Relaxed surfaces of La4Zn3O9 (Pnma)

Miller indices refer to the conventional cell with roughly a = 5.6 Å, b = 28.4 Å, c = 5.8 Å. A slab's termination, or an adsorbate's site, needn't be the most stable one. Unless it was free, the lattice is the bulk crystal's, which may come from another functional.

A (171) slab (64 La, 144 O and 48 Zn atoms), relaxed in r2SCAN with the first 100 atoms held:
256
Lattice="7.9232 0 0 3.0354 39.6679 0 0 0 27.0826" pbc="T T F"
La 4.354 10.8 11.794
O 9.935 27.876 11.795
La 5.832 30.605 11.823
La 8.427 10.724 11.871
La 2.208 19.51 11.917
Zn 8.017 22.633 11.851
La 9.905 30.529 11.901
O 8.418 7.865 11.977
La 6.305 19.419 12.011
O 7.74 36.483 11.991
La 3.595 39.249 12.014
Zn 6.184 2.571 12.084
Zn 2.462 8.135 12.071
Zn 6.432 8.129 12.076
O 6.254 16.564 12.078
La 6.038 25.407 12.142
Zn 3.998 27.982 12.057
Zn 7.968 27.977 12.063
La 7.692 39.158 12.108
La 4.389 5.478 12.239
O 4.44 8.333 12.172
Zn 4.262 16.768 12.173
Zn 8.232 16.762 12.179
Zn 4.51 22.326 12.166
La 2.211 25.316 12.236
Zn 5.762 36.589 12.187
Zn 9.732 36.583 12.193
La 0.562 5.387 12.333
O 2.276 17.032 12.273
O 5.989 28.083 12.259
La 3.825 34.036 12.349
Zn 2.677 2.264 12.399
La 2.267 14.173 12.379
La 7.898 33.961 12.426
La 6.34 14.098 12.456
O 3.794 36.689 12.455
O 4.548 1.736 12.94
O 2.429 4.078 12.986
O 8.097 12.591 13.211
O 3.655 23.701 13.202
O 6.376 6.568 13.305
O 8.147 26.407 13.299
O 9.549 32.377 13.26
O 7.039 3.64 13.434
O 4.262 15.233 13.441
O 3.739 29.81 13.425
O 9.559 38.536 13.432
O 2.155 9.929 13.474
O 5.328 21.037 13.485
O 5.902 35.048 13.461
O 1.536 1.094 13.597
O 2.602 6.898 13.641
O 4.71 12.202 13.609
O 7.749 18.491 13.648
O 3.998 26.751 13.622
O 8.265 23.263 13.65
O 6.162 31.989 13.657
O 8.412 15.563 13.777
O 8.275 29.422 13.823
O 9.676 35.391 13.783
O 6.691 9.54 13.871
O 6.245 38.098 13.881
O 4.435 18.053 14.097
O 2.317 20.395 14.143
La 8.448 8.033 14.627
O 6.106 25.11 14.628
La 4.598 7.958 14.704
La 6.302 16.744 14.75
Zn 4.188 19.867 14.684
La 6.075 27.763 14.733
La 9.926 27.838 14.656
O 4.588 5.099 14.809
La 2.476 16.653 14.844
O 3.911 33.716 14.824
La 7.689 36.483 14.847
Zn 2.602 5.363 14.909
Zn 6.555 5.369 14.903
O 2.425 13.798 14.911
Zn 4.139 25.21 14.895
Zn 8.092 25.216 14.89
La 3.862 36.392 14.941
Zn 5.39 39.473 14.917
O 0.611 5.567 15.004
Zn 4.403 13.996 15.012
Zn 8.356 14.002 15.006
Zn 8.604 19.559 14.998
La 2.208 22.641 14.975
Zn 5.902 33.817 15.026
Zn 9.855 33.822 15.02
La 0.559 2.712 15.072
O 6.37 14.266 15.106
La 6.305 22.549 15.068
O 2.16 25.316 15.091
La 4.656 2.621 15.165
La 6.361 11.407 15.212
La 7.919 31.269 15.182
Zn 9.806 39.166 15.232
La 2.511 11.331 15.289
La 4.068 31.194 15.259
O 7.888 33.922 15.287
O 2.58 3.617 8.077
O 7.478 23.984 8.222
O 4.264 27.188 8.24
O 6.455 1.778 8.288
O 2.334 12.854 8.327
O 3.986 16.099 8.299
O 8.077 28.697 8.305
O 8.248 21.364 8.423
O 7.845 34.555 8.423
O 6.611 14.756 8.521
La 1.796 23.108 8.526
O 4.129 23.507 8.536
O 3.777 34.442 8.474
O 5.816 37.311 8.498
O 6.243 6.985 8.737
La 4.375 13.939 8.729
O 9.874 25.625 8.818
La 0.646 2.251 9.026
La 6.137 22.424 8.962
Zn 3.971 25.394 8.951
O 5.879 30.914 8.979
La 4.41 2.479 9.069
O 4.448 10.605 9.147
O 8.221 10.733 9.122
Zn 7.976 30.44 9.149
La 5.896 33.333 9.056
La 9.72 33.363 9.113
O 0.964 0.126 9.25
Zn 2.453 11.14 9.245
La 8.204 13.363 9.187
O 6.024 19.486 9.231
La 2.155 27.893 9.177
O 9.949 30.997 9.177
O 2.322 19.169 9.28
La 6.015 28.098 9.255
Zn 3.954 30.842 9.35
Zn 5.76 39.066 9.287
Zn 6.49 0.097 9.424
Zn 6.329 10.868 9.36
La 6.08 17.029 9.379
Zn 8.253 19.792 9.392
Zn 8.081 25.255 9.44
Zn 2.341 4.793 9.515
Zn 6.537 5.325 9.535
La 8.289 8.059 9.494
La 4.416 8.174 9.459
Zn 4.151 19.687 9.484
La 3.922 36.454 9.495
La 7.658 36.507 9.544
La 2.36 16.917 9.64
O 4.411 0.283 9.677
O 0.494 5.531 9.928
O 9.695 37.989 10.225
O 2.328 9.213 10.253
O 3.188 6.335 10.368
O 8.088 17.939 10.39
O 4.052 29.251 10.446
O 6.445 9.18 10.487
O 7.352 26.557 10.501
O 2.441 2.823 10.583
O 5.613 4.148 10.644
O 4.303 17.91 10.644
O 7.673 32.613 10.578
O 5.633 35.169 10.558
O 9.118 23.739 10.732
O 6.341 12.236 10.839
O 3.959 14.713 10.799
O 8.489 14.832 10.939
O 4.164 25.94 10.897
O 4.083 32.255 10.888
O 9.933 34.889 10.86
O 7.848 29.738 10.982
O 7.067 1.279 11.066
O 3.977 20.774 11.114
O 2.379 11.957 11.196
O 5.623 38.369 11.161
O 6.141 23.078 11.298
O 8.166 20.657 11.454
O 6.622 1.474 15.629
O 3.759 38.721 15.785
O 4.485 10.174 15.887
O 4.277 23.43 15.922
O 2.888 1.357 15.969
O 7.721 20.852 16.017
O 6.299 7.299 16.144
O 9.976 32.061 16.1
O 8.447 9.895 16.243
O 7.89 26.91 16.222
O 5.817 29.544 16.195
O 5.736 35.859 16.186
O 2.905 7.418 16.283
O 2.562 4.221 16.438
O 9.175 17.983 16.439
O 8.706 38.059 16.351
O 4.424 19.308 16.5
O 4.267 26.63 16.525
O 10.15 29.186 16.504
O 8.343 12.951 16.595
O 5.848 32.548 16.637
O 10.472 35.242 16.582
O 6.7 4.192 16.693
O 3.677 15.796 16.714
O 4.536 12.917 16.83
O 8.128 23.81 16.858
O 6.371 16.6 17.154
La 4.504 5.214 17.443
O 2.454 21.847 17.405
Zn 8.251 16.806 17.548
La 2.243 25.292 17.538
Zn 2.713 2.444 17.598
La 2.449 13.957 17.623
La 6.499 14.072 17.588
Zn 4.524 17.337 17.567
La 5.978 25.344 17.588
Zn 9.742 36.544 17.642
Zn 6.535 2.339 17.691
La 0.785 5.102 17.704
Zn 8.459 11.263 17.723
Zn 8.298 22.034 17.659
Zn 5.947 30.956 17.733
O 4.543 2.961 17.802
Zn 4.412 10.991 17.838
O 5.901 22.005 17.833
Zn 4.14 22.733 17.795
La 3.885 33.7 17.828
O 0.84 2.644 17.852
La 6.584 8.768 17.895
O 2.417 11.526 17.936
O 7.874 30.802 17.906
Zn 9.848 31.359 17.934
La 7.746 33.906 17.905
O 6.567 11.398 17.96
La 2.455 19.652 18.013
La 8.104 28.436 17.97
La 4.004 28.466 18.026
La 6.218 19.88 18.057
O 4.021 30.885 18.103
Zn 5.929 36.405 18.131
La 3.764 39.375 18.12
O 8.544 15.145 18.346
O 7.949 36.173 18.265
La 2.49 8.192 18.354
O 5.772 38.292 18.547
O 8.177 7.375 18.562
O 4.085 24.488 18.585
O 6.124 27.357 18.609
La 8.104 38.691 18.556
O 6.54 0.767 18.659
O 9.978 27.244 18.66
O 2.879 6.032 18.783
O 4.531 9.277 18.755
O 8.333 20.353 18.795
O 9.746 33.102 18.777
O 5.636 34.611 18.843
O 10.345 37.815 18.861
O 4.285 18.514 19.006

A (010) slab (16 La, 36 O and 12 Zn atoms), relaxed in r2SCAN:
64
Lattice="5.5082 0 0 0 5.6953 0 0 0 42.2986" pbc="T T F"
O 1.56 0.446 7.857
O 4.314 2.401 7.857
La 3.883 0.156 8.268
La 1.129 2.692 8.268
O 2.423 3.955 9.792
O 5.177 4.588 9.792
Zn 4.092 2.86 9.971
Zn 1.338 5.683 9.971
O 3.024 1.111 10.291
O 0.27 1.737 10.291
La 1.54 2.932 11.892
La 4.294 5.611 11.892
O 3.943 3.287 12.314
O 1.189 5.256 12.314
Zn 1.603 0.306 14.051
O 3.581 0.679 14.073
O 0.827 2.169 14.073
Zn 4.358 2.542 14.051
O 3.905 3.312 15.754
O 1.151 5.231 15.754
La 1.468 2.937 16.244
La 4.222 5.606 16.244
O 2.838 1.342 17.77
O 0.084 1.505 17.77
Zn 1.389 0.004 18.034
Zn 4.143 2.843 18.034
O 2.726 4.226 18.243
O 5.48 4.317 18.243
La 4.104 0.077 19.738
La 1.349 2.771 19.738
O 1.423 0.4 20.291
O 4.177 2.448 20.291
O 1.331 3.247 22.008
O 4.085 5.295 22.008
La 4.159 2.925 22.561
La 1.405 5.618 22.561
O 0.028 1.378 24.056
O 2.782 1.469 24.056
Zn 1.365 2.852 24.264
Zn 4.119 5.691 24.264
O 5.424 4.19 24.528
O 2.67 4.353 24.528
La 1.286 0.09 26.054
La 4.04 2.758 26.054
O 4.357 0.464 26.545
O 1.603 2.383 26.545
Zn 1.151 3.153 28.248
O 4.681 3.527 28.225
O 1.927 5.016 28.225
Zn 3.905 5.39 28.248
O 4.319 0.439 29.984
O 1.565 2.409 29.984
La 1.214 0.085 30.407
La 3.968 2.763 30.407
O 5.238 3.959 32.008
O 2.484 4.584 32.008
Zn 4.171 0.013 32.328
Zn 1.417 2.835 32.328
O 0.331 1.107 32.506
O 3.086 1.74 32.506
La 4.379 3.003 34.031
La 1.625 5.539 34.031
O 1.194 3.294 34.441
O 3.948 5.249 34.441

A (001) slab (32 La, 72 O and 24 Zn atoms), relaxed in r2SCAN with the first 56 atoms held:
128
Lattice="5.5082 0 0 0 28.3794 0 0 0 26.9236" pbc="T T F"
O 1.907 21.285 11.377
O 1.167 5.387 11.587
O 1.167 8.803 11.587
O 4.084 15.05 11.638
O 4.084 27.519 11.638
Zn 3.904 21.285 11.722
La 4.226 4.907 11.944
La 4.226 9.283 11.944
Zn 1.39 3.124 12.044
Zn 1.39 11.066 12.044
La 1.406 15.601 11.961
Zn 4.118 17.314 12.032
Zn 4.118 25.255 12.032
La 1.406 26.968 11.961
La 4.102 1.411 12.115
La 4.102 12.779 12.115
La 1.283 19.097 12.132
La 1.283 23.472 12.132
O 1.425 0.86 12.438
Zn 1.604 7.095 12.354
O 1.425 13.329 12.438
O 4.341 19.577 12.489
O 4.341 22.992 12.489
O 3.601 7.095 12.699
O 2.845 3.383 13.373
O 2.845 10.807 13.373
O 0.033 17.101 13.408
O 0.033 25.468 13.408
O 2.787 17.101 13.515
O 2.787 25.468 13.515
O 0.091 3.383 13.55
O 0.091 10.807 13.55
O 0.847 7.095 14.225
O 1.587 19.577 14.435
O 1.587 22.992 14.435
O 4.179 0.86 14.486
O 4.179 13.329 14.486
Zn 4.358 7.095 14.569
La 1.348 1.411 14.808
La 1.348 12.779 14.808
La 4.037 19.097 14.792
La 4.037 23.472 14.792
Zn 4.145 3.124 14.88
Zn 4.145 11.066 14.88
Zn 1.364 17.314 14.892
Zn 1.364 25.255 14.892
La 1.471 4.907 14.98
La 1.471 9.283 14.98
La 4.16 15.601 14.963
La 4.16 26.968 14.963
Zn 1.15 21.285 15.202
O 3.921 5.387 15.336
O 3.921 8.803 15.336
O 1.33 15.05 15.285
O 1.33 27.519 15.285
O 4.661 21.285 15.546
O 3.117 17.152 8.128
O 3.117 25.417 8.128
O 0.517 3.195 8.162
O 0.517 10.994 8.162
O 0.87 7.095 8.587
O 3.854 1 9.024
O 3.854 13.19 9.024
O 1.562 19.491 9.04
O 1.562 23.078 9.04
Zn 4.533 7.095 9.101
La 1.469 1.407 9.249
Zn 4.345 2.972 9.159
Zn 4.345 11.218 9.159
La 1.469 12.783 9.249
Zn 1.464 17.383 9.175
La 3.869 19.086 9.176
La 3.869 23.483 9.176
Zn 1.464 25.186 9.175
La 1.485 4.986 9.262
La 1.485 9.203 9.262
La 4.147 15.489 9.295
La 4.147 27.08 9.295
Zn 1.097 21.285 9.498
O 3.969 5.37 9.563
O 3.969 8.82 9.563
O 1.216 15.094 9.596
O 1.216 27.475 9.596
O 4.598 21.285 9.81
O 5.332 17.495 10.288
O 5.332 25.074 10.288
O 2.74 3.087 10.449
O 2.74 11.102 10.449
O 5.445 2.838 10.814
O 5.445 11.352 10.814
O 2.596 17.552 10.852
O 2.596 25.018 10.852
O 2.691 2.838 16.11
O 2.691 11.352 16.11
O 5.351 17.552 16.072
O 5.351 25.018 16.072
O 5.494 3.087 16.474
O 5.494 11.102 16.474
O 2.578 17.495 16.636
O 2.578 25.074 16.636
O 1.844 21.285 17.113
O 3.97 15.094 17.327
O 3.97 27.475 17.327
O 1.215 5.37 17.361
O 1.215 8.82 17.361
Zn 3.851 21.285 17.426
La 1.393 15.489 17.628
La 1.393 27.08 17.628
La 4.223 1.407 17.674
La 4.239 4.986 17.661
La 4.239 9.203 17.661
La 4.223 12.783 17.674
Zn 4.218 17.383 17.748
La 1.115 19.086 17.747
La 1.115 23.483 17.747
Zn 4.218 25.186 17.748
Zn 1.591 2.972 17.765
Zn 1.779 7.095 17.822
Zn 1.591 11.218 17.765
O 1.1 1 17.9
O 1.1 13.19 17.9
O 4.316 19.491 17.884
O 4.316 23.078 17.884
O 3.624 7.095 18.336
O 3.271 3.195 18.762
O 3.271 10.994 18.762
O 0.363 17.152 18.796
O 0.363 25.417 18.796

A (211) slab (80 La, 180 O and 60 Zn atoms), relaxed in r2SCAN with the first 130 atoms held:
320
Lattice="12.6525 0 0 -5.1273 28.4876 0 0 0 29.5738" pbc="T T F"
O 3.806 10.615 12.114
La 5.809 15.433 12.186
O 6.041 8.628 12.402
La -0.682 12.623 12.448
La -3.22 26.871 12.499
O 2.783 27.426 12.522
Zn 5.727 10.917 12.603
O 5.388 13.19 12.608
O 7.489 17.448 12.597
La -3.12 23.372 12.619
Zn 3.152 25.159 12.579
O 10.291 3.212 12.683
O 6.041 5.225 12.699
O 11.227 6.944 12.746
O 3.806 3.218 12.76
La -0.474 9.143 12.788
O 3.66 22.904 12.779
Zn 2.78 21.198 12.868
La -3.12 19.013 12.999
O 7.642 11.177 13.135
O 3.66 19.502 13.076
La -0.474 4.784 13.169
O 1.219 11.181 13.182
O -1.219 25.426 13.194
O 5.01 25.43 13.24
Zn 5.727 3.006 13.295
Zn 5.541 6.99 13.275
Zn 3.152 17.247 13.271
La 11.971 1.299 13.437
O 3.527 7.001 13.407
O 7.265 27.504 13.411
O 9.87 13.267 13.496
La 9.432 15.547 13.488
La 3.22 12.725 13.615
O 2.783 15.004 13.608
O 5.388 0.768 13.693
O -3.527 21.27 13.696
La 0.682 26.973 13.667
Zn 9.5 11.024 13.833
Zn 7.112 21.282 13.829
Zn 6.925 25.266 13.809
O 1.219 2.846 13.91
O 7.642 2.842 13.864
O -1.219 17.091 13.922
La 0.474 23.487 13.935
O 8.992 8.77 14.028
O 5.01 17.095 13.968
La 3.12 9.258 14.104
Zn 9.873 7.074 14.236
O 8.992 5.367 14.325
La 0.474 19.128 14.316
O -3.806 25.053 14.344
O 1.425 21.328 14.358
O 6.611 23.047 14.405
O 2.362 25.06 14.42
Zn 9.5 3.113 14.524
La 3.12 4.899 14.485
O 5.164 10.824 14.507
O 7.265 15.082 14.496
Zn 6.925 17.355 14.5
O 9.87 0.846 14.581
La 3.22 1.401 14.605
O -1.322 10.83 14.584
La 0.682 15.649 14.656
O 6.611 19.644 14.702
O 0.914 8.844 14.872
La 6.843 12.839 14.917
O 8.847 17.657 14.99
Zn -1.975 25.375 15.049
La 4.305 27.087 14.969
O -2.345 27.642 14.992
Zn 0.6 11.133 15.073
O 0.26 13.405 15.078
O 2.362 17.664 15.067
La 4.406 23.588 15.089
O 5.164 3.428 15.153
O 11.331 3.434 15.23
O 0.914 5.441 15.169
O 6.1 7.159 15.216
O -1.467 23.12 15.249
La 7.052 9.359 15.258
Zn -2.348 21.414 15.338
La 4.406 19.229 15.469
O -1.467 19.718 15.546
La 7.052 5 15.639
O 2.515 11.393 15.605
Zn 0.413 7.206 15.745
O 8.745 11.397 15.652
Zn -1.975 17.463 15.741
O -0.117 25.646 15.71
O 6.306 25.642 15.664
Zn 0.6 3.221 15.765
La 6.843 1.514 15.907
O 11.052 7.217 15.877
O 2.138 27.719 15.881
O 4.743 13.483 15.966
La 4.305 15.763 15.958
La -1.907 12.941 16.085
O -2.345 15.22 16.078
La -4.446 27.189 16.137
O 0.26 0.984 16.163
O 3.998 21.486 16.166
O 2.515 3.058 16.334
Zn 4.373 11.24 16.303
Zn 1.985 21.498 16.299
Zn 1.798 25.482 16.279
O 8.745 3.062 16.38
O -0.117 17.311 16.438
O 6.306 17.307 16.392
La 7.999 23.703 16.405
O 3.865 8.986 16.498
La 10.645 9.474 16.574
Zn 4.746 7.29 16.706
O 3.865 5.583 16.795
La 7.999 19.344 16.786
O -3.702 21.544 16.828
O 3.72 25.269 16.814
O 1.484 23.262 16.875
O -2.766 25.276 16.89
Zn 4.373 3.329 16.994
La 10.645 5.115 16.955
O 0.036 11.04 16.977
O 2.138 15.298 16.966
Zn 1.798 17.571 16.97
O 4.743 1.062 17.051
La 10.746 1.616 17.075
La 8.207 15.865 17.126
O 1.484 19.86 17.172
La 1.716 13.055 17.387
O 3.72 17.873 17.46
O 1.363 2.706 8.191
O -3.206 24.87 8.331
Zn 3.29 2.376 8.449
O 6.975 12.65 8.877
La 7.073 15.005 8.889
O 9.094 16.391 8.899
O 3.172 0.37 9.023
O 5.12 2.761 8.969
Zn 7.261 10.632 8.988
La -1.754 26.53 8.979
O 6.711 8.593 9.25
O 2.587 16.766 9.213
Zn 4.83 20.854 9.222
La -1.928 23.052 9.224
O -0.862 20.883 9.345
O 6.442 21.769 9.32
O -0.051 24.722 9.256
Zn 7.025 2.982 9.5
Zn 7.321 6.84 9.473
La 1.06 8.968 9.497
O 2.99 10.274 9.496
Zn 4.441 17 9.551
La -1.896 18.857 9.607
O 3.739 22.405 9.607
La 0.957 4.465 9.662
O 6.78 5.096 9.739
O 9.027 10.493 9.704
La 0.994 0.928 9.815
O 4.22 19.209 9.835
O 4.945 14.64 9.919
La -1.817 15.312 9.919
O -0.266 17.309 9.913
Zn -4.306 25.131 9.911
O 6.319 17.015 9.98
O 3.403 6.712 10.117
O -1.09 8.431 10.132
Zn -1.772 10.37 10.122
La 4.62 12.427 10.118
O 6.995 0.407 10.184
La 1.964 26.732 10.239
O -4.498 27.137 10.22
O 8.857 2.966 10.25
O 2.802 3.081 10.309
La 1.832 23.091 10.279
O 11.474 5.029 10.415
La 4.63 8.814 10.449
La 1.998 18.695 10.43
Zn 7.803 20.982 10.382
O 0.138 10.825 10.509
O -2.048 13.169 10.515
Zn 8.2 17.282 10.59
O 8.718 19.272 10.637
O -3.485 22.335 10.599
O 3.923 25.401 10.57
Zn 10.728 3.163 10.713
La 4.666 4.629 10.703
Zn 10.752 6.783 10.747
O 6.249 10.814 10.694
La 4.709 1.097 10.895
O 8.774 6.879 10.876
O -2.502 25.119 10.858
La 2.107 15.318 11.024
O -0.358 27.17 10.993
O 0.017 2.681 11.058
O 7.938 14.735 11.076
La 8.486 12.461 11.155
O 2.512 13.052 11.198
La 5.491 23.113 11.179
Zn 2.02 11.106 11.256
O 1.562 20.998 11.277
Zn -0.417 21.058 11.318
Zn -0.565 25.06 11.333
La 5.806 26.778 11.33
O 6.36 2.818 11.425
O 10.651 0.485 11.484
O -2.572 16.917 11.504
O 3.914 16.896 11.518
O 7.33 24.724 11.542
La 8.259 9.046 11.605
O 1.587 8.562 11.672
Zn 2.364 6.799 11.801
O -0.783 22.893 11.795
La 8.193 4.733 11.924
La 5.595 18.897 11.898
O 1.339 24.858 11.859
La 8.396 1.255 12.024
O 1.536 5.084 11.986
O 10.33 10.597 12.043
O -0.182 14.96 12.014
Zn -0.565 17.099 11.989
O 6.487 21.07 11.983
O 2.194 0.677 12.074
Zn 2.006 2.832 12.092
O -1.011 19.393 12.052
O 1.315 17.528 12.426
O 6.21 10.959 17.148
O 8.536 9.095 17.522
O -2.805 17.891 17.531
Zn 5.519 25.656 17.482
La -0.871 27.232 17.55
O 5.332 27.811 17.499
O 1.039 7.417 17.591
Zn 8.09 11.389 17.585
O 7.707 13.527 17.56
O 5.989 23.404 17.588
O 6.186 3.63 17.715
La 1.93 9.59 17.676
La -0.667 23.755 17.65
O 8.308 5.595 17.778
Zn 5.161 21.688 17.773
O 5.938 19.926 17.902
O 0.195 3.764 18.032
La -0.734 19.441 17.969
O 3.611 11.591 18.056
O 10.097 11.57 18.07
O 1.165 25.67 18.149
O -3.126 28.003 18.09
La 1.72 1.71 18.244
Zn 8.091 3.427 18.241
Zn 7.942 7.43 18.256
O 5.963 7.489 18.297
Zn 5.506 17.381 18.318
La 2.034 5.374 18.395
O 5.013 15.435 18.376
La -0.961 16.026 18.419
O -0.413 13.753 18.497
O 7.508 25.806 18.516
O 7.883 1.318 18.581
La 5.418 13.17 18.55
O 10.027 3.369 18.715
O -1.249 21.608 18.698
La 2.816 27.39 18.679
Zn -3.227 21.704 18.827
O -1.193 9.215 18.937
O 1.276 17.674 18.879
La 2.859 23.859 18.871
Zn -3.203 25.324 18.861
O 3.602 3.087 19.004
O 11.01 6.152 18.975
Zn -0.675 11.206 18.984
La 5.528 9.792 19.144
O 9.574 15.318 19.059
O 7.387 17.663 19.065
La 2.895 19.673 19.124
Zn -0.278 7.505 19.192
O -3.949 23.458 19.159
La 5.561 1.755 19.335
La 5.693 5.397 19.295
O 4.723 25.407 19.264
O -1.332 25.521 19.323
O 12.023 1.35 19.354
O 8.615 20.056 19.442
O 0.53 28.08 19.39
La 2.906 16.06 19.455
Zn 9.297 18.118 19.452
O 4.122 21.776 19.456
O 1.206 11.473 19.594
Zn 11.831 3.356 19.662
O 3.305 9.278 19.738
O 7.791 11.178 19.661
La 9.342 13.176 19.654
O 2.581 13.848 19.655
O 0.745 23.391 19.835
La 6.532 27.559 19.758
O -1.502 17.995 19.87
La 6.569 24.023 19.911
O 3.786 6.083 19.967
La 9.421 9.631 19.967
Zn 3.084 11.487 20.023
O 4.536 18.213 20.078
La 6.466 19.52 20.077
Zn 0.204 21.648 20.1
Zn 0.5 25.506 20.073
O 8.387 7.604 20.229
O 7.576 3.766 20.318
O 1.083 6.719 20.254
O 0.814 19.894 20.324
La 9.453 5.436 20.35
Zn 2.695 7.633 20.352
O 4.938 11.721 20.361
La 9.28 1.957 20.595
Zn 0.264 17.856 20.586
O 2.405 25.727 20.604
O 4.353 28.117 20.551
O -1.568 12.097 20.674
La 0.453 13.483 20.685
O 0.55 15.837 20.697
Zn 4.235 26.111 21.125
O 10.731 3.618 21.243
O 6.162 25.782 21.382
